Tetragonal Nb3Ir2 from first principles

This crystal was modelled from V3Ru2 (P4/mmm; itself a constructed crystal) by replacing Ru by Ir, then replacing V by Nb.

r2SCAN: meta-GGA DFT (VASP), gave the structure
PBEsol: plane-wave DFT (GPAW), relaxed for itself
PET-OMAD-S: machine-learned potential, relaxed for itself

Computing times, on virtual CPUs of a shared Intel Xeon server
Method | k-points | One run
r2SCAN (VASP) | 10×10×2 | not given
PBEsol (GPAW) | 10×10×2 | 98 s on 8 CPUs
LAK (VASP) | 10×10×2 | not given
PET-OMAD-S | n/a | under 1 s on 1 CPU
One run is the wall time to compute the 10-atom cell from scratch, at fixed geometry with those k-points, plus any analysis of its bands, orbitals and charges, which differs between methods.

The density of states is a broadened average over interpolated bands, and can be 20% or more from the value at the Fermi level itself.

Property | Method and value
Formation energy (eV/atom) | r2SCAN gives −0.452, PBEsol gives −0.391, PET-OMAD-S gives −0.371
Volume per atom (Å³) | r2SCAN gives 16.42, PBEsol gives 16.03, PET-OMAD-S gives 16.08
Bulk modulus (GPa) | PET-OMAD-S gives 221
Density of states at E_F (states/eV per atom) | r2SCAN gives 0.90, PBEsol gives 0.92

It has no band gap in r2SCAN, and the states at the Fermi level are mainly Nb d and Ir d.

At 0 K, PET-OMAD-S finds it unstable, with imaginary vibration in a supercell of 40 atoms (down to 74i cm⁻¹).

The crystal is tetragonal, P4/mmm (No. 123), with a = 2.852 Å, c = 20.194 Å. Its sites are Nb 1a (0, 0, 0), 1d (1/2, 1/2, 1/2), 2g (0, 0, 0.1923), 2g (0, 0, 0.3826); Ir 2h (1/2, 1/2, 0.0955), 2h (1/2, 1/2, 0.2884).